Relaxed point defects in WTeSe (P-6m2)

Each is one defect in a periodic cell, named by the atoms that it adds and removes. Nearby atoms may have rearranged, and its site needn't be the most stable one. Unless it was free, the lattice is the bulk crystal's, which may come from another functional.

One W vacancy (Se38Te38W37, charge -3, atomic moments summing to 0.9 μB), relaxed in r2SCAN+rVV10:
113
Lattice="-11.9428 -8.8652 0 -13.6489 5.9101 0 -6.8244 0 -13.7053" pbc="T T T"
W -20.477 -5.912 -13.692
W -17.06 -5.91 -13.689
W -29.002 -2.96 -13.704
W -18.766 -2.958 -13.7
W -6.827 -0.004 -13.691
W -22.178 2.957 -13.703
Te -22.184 -6.898 -11.852
Te -27.297 -3.948 -11.86
Te -23.886 -3.948 -11.861
Te -13.646 -3.941 -11.86
Te -25.591 -0.992 -11.86
Te -22.181 -0.988 -11.86
Te -18.764 -0.987 -11.856
Te -15.35 -0.983 -11.867
Te -11.946 -0.984 -11.864
Te -23.888 1.969 -11.862
Te -20.471 1.968 -11.855
Te -17.055 1.968 -11.866
Te -13.649 1.968 -11.875
Te -18.768 -6.898 -11.836
Te -15.351 -6.901 -11.846
Te -20.473 -3.941 -11.845
Te -17.057 -3.939 -11.844
Te -8.534 -0.986 -11.846
Te -18.764 4.92 -11.847
Se -20.601 -5.852 -8.469
Se -13.582 -5.873 -8.487
Se -16.929 -5.832 -8.462
Se -8.524 -3.028 -8.482
Se -25.66 -2.948 -8.482
Se -22.273 -2.924 -8.495
Se -15.263 -2.905 -8.495
Se -11.896 -2.928 -8.482
Se -20.464 -0.069 -8.484
Se -17.059 -0.056 -8.48
Se -23.888 -0.006 -8.49
Se -13.622 0.029 -8.476
Se -10.195 0.022 -8.462
Se -18.771 2.856 -8.485
Se -15.407 2.957 -8.481
Se -12.016 2.982 -8.476
Se -18.771 -3.068 -8.427
Se -29.087 -2.927 -8.441
Se -6.831 -0.119 -8.446
W -15.275 -6.816 -6.852
W -20.64 -3.958 -6.856
W -10.232 -3.972 -6.853
W -23.956 -3.909 -6.854
W -16.897 -3.926 -6.854
W -13.586 -3.903 -6.853
W -8.52 -1.077 -6.852
W -5.188 -1.108 -6.851
W -25.573 -0.981 -6.853
W -22.201 -0.982 -6.854
W -18.764 -1.048 -6.854
W -15.313 -0.965 -6.854
W -11.91 -0.963 -6.853
W -20.473 1.889 -6.853
W -17.066 1.905 -6.853
W -13.704 1.994 -6.853
W -10.315 2.004 -6.855
W -15.415 4.928 -6.853
Se -20.587 -5.859 -5.254
Se -18.771 -3.069 -5.282
Se -3.494 0.028 -5.263
Se -13.58 -5.872 -5.219
Se -16.92 -5.827 -5.236
Se -8.524 -3.029 -5.224
Se -25.659 -2.947 -5.225
Se -22.27 -2.926 -5.214
Se -15.263 -2.905 -5.212
Se -11.896 -2.928 -5.224
Se -20.464 -0.069 -5.223
Se -17.059 -0.057 -5.227
Se -6.829 -0.129 -5.249
Se -23.887 -0.007 -5.217
Se -13.621 0.028 -5.23
Se -10.195 0.023 -5.244
Se -18.771 2.854 -5.22
Se -15.407 2.958 -5.224
Se -12.014 2.982 -5.231
Te -15.348 -6.899 -1.854
Te -20.475 -3.941 -1.86
Te -17.059 -3.942 -1.859
Te -18.769 -0.992 -1.85
Te -8.532 -0.99 -1.86
Te -5.115 -0.987 -1.862
Te -10.239 1.967 -1.862
Te -6.823 1.97 -1.87
Te -11.942 -6.898 -1.83
Te -23.889 -3.94 -1.842
Te -13.646 -3.947 -1.842
Te -10.238 -3.947 -1.841
Te -6.825 -3.945 -1.85
Te -22.184 -0.987 -1.839
Te -15.353 -0.99 -1.846
Te -11.943 -0.989 -1.848
Te -17.058 1.968 -1.848
Te -13.649 1.969 -1.848
Te -15.354 4.927 -1.845
W -17.057 -5.913 -0.013
W -18.769 -2.961 -0.003
W -15.355 -2.96 0.001
W -8.531 -2.957 -0.001
W -5.118 -2.954 -0.006
W -20.473 -0.005 0.001
W -17.063 -0.004 -0.003
W -13.648 -0.002 0.001
W -10.236 -0.002 -0.005
W -6.824 -0.003 -0.017
W -3.412 -0.001 -0.001
W -11.941 2.952 0
W -8.533 2.955 -0.016

One W vacancy (Se38Te38W37, charge -2), loosely relaxed in r2SCAN+rVV10:
113
Lattice="-11.9428 -8.8652 0 -13.6489 5.9101 0 -6.8244 0 -13.7053" pbc="T T T"
W -20.611 -5.817 -13.701
W -17.165 -5.791 -13.701
W -18.736 -2.985 -13.703
Te -8.245 -0.834 -12.042
Te -15.447 -6.946 -11.947
Te -18.848 -6.849 -11.876
Te -23.903 -3.929 -11.864
Te -13.628 -3.937 -11.893
Te -25.603 -0.981 -11.871
Te -22.194 -0.985 -11.868
Te -18.756 -0.984 -11.884
Te -15.322 -0.985 -11.884
Te -13.645 1.959 -11.892
Te -18.826 4.84 -11.944
Te -22.199 -6.863 -11.817
Te -27.303 -3.971 -11.81
Te -20.465 -3.907 -11.826
Te -17.06 -3.919 -11.796
Te -11.844 -0.979 -11.829
Te -20.461 1.926 -11.824
Te -23.838 2.017 -11.835
Te -17.036 1.957 -11.803
Se -20.478 -5.907 -8.48
Se -17.069 -5.911 -8.487
Se -13.655 -5.91 -8.485
Se -29.01 -2.956 -8.485
Se -25.592 -2.952 -8.482
Se -22.184 -2.954 -8.477
Se -18.773 -2.951 -8.476
Se -15.356 -2.953 -8.479
Se -11.944 -2.957 -8.48
Se -8.529 -2.953 -8.478
Se -23.888 0.002 -8.478
Se -20.478 -0.002 -8.476
Se -17.063 0.001 -8.476
Se -13.65 0.002 -8.48
Se -10.231 0.001 -8.48
Se -6.823 0 -8.48
Se -18.769 2.957 -8.478
Se -15.355 2.954 -8.477
Se -11.947 2.957 -8.481
W -18.768 -6.893 -6.856
W -15.36 -6.893 -6.858
W -23.888 -3.94 -6.853
W -17.065 -3.941 -6.857
W -13.652 -3.941 -6.855
W -10.237 -3.939 -6.852
W -25.596 -0.981 -6.856
W -22.185 -0.986 -6.85
W -15.355 -0.983 -6.853
W -11.942 -0.984 -6.858
W -8.527 -0.984 -6.852
W -5.117 -0.984 -6.851
W -20.474 1.97 -6.85
W -17.062 1.972 -6.851
W -13.648 1.97 -6.852
W -10.24 1.973 -6.852
W -15.356 4.929 -6.858
W -20.479 -3.939 -6.85
W -18.77 -0.982 -6.849
Se -20.475 -5.912 -5.228
Se -17.065 -5.909 -5.229
Se -13.652 -5.911 -5.228
Se -25.595 -2.951 -5.229
Se -22.188 -2.958 -5.221
Se -18.769 -2.955 -5.227
Se -15.359 -2.956 -5.23
Se -11.945 -2.953 -5.23
Se -8.529 -2.953 -5.226
Se -23.895 -0.001 -5.223
Se -20.48 -0.001 -5.222
Se -17.061 0.002 -5.225
Se -13.647 -0.002 -5.227
Se -10.236 -0.001 -5.23
Se -6.823 0.004 -5.226
Se -3.409 0.003 -5.23
Se -18.769 2.956 -5.224
Se -15.355 2.963 -5.227
Se -11.945 2.957 -5.225
Te -15.371 -6.861 -1.884
Te -20.473 -3.971 -1.904
Te -13.639 -3.91 -1.873
Te -10.238 -3.922 -1.904
Te -5.016 -0.979 -1.877
Te -13.637 1.922 -1.892
Te -17.017 2.011 -1.874
Te -10.207 1.952 -1.909
Te -12.028 -6.877 -1.792
Te -23.927 -4.036 -1.789
Te -17.077 -3.93 -1.842
Te -6.805 -3.935 -1.815
Te -22.273 -1.031 -1.761
Te -18.779 -0.981 -1.837
Te -15.371 -0.988 -1.838
Te -11.929 -0.987 -1.822
Te -8.497 -0.986 -1.822
Te -6.816 1.957 -1.816
Te -15.075 5.068 -1.677
W -17.043 -5.903 0
W -22.143 -3.105 -0.007
W -18.81 -2.977 -0.001
W -15.344 -2.958 0.001
W -8.563 -2.971 0
W -5.048 -2.917 -0.001
W -20.486 -0.017 -0.001
W -17.069 0.043 0
W -13.662 0.008 -0.002
W -10.21 0.042 -0.001
W -6.74 -0.043 0
W -3.406 0.096 0.001
W -11.924 2.756 -0.007
W -15.279 2.885 -0.005
W -8.566 2.966 -0.004
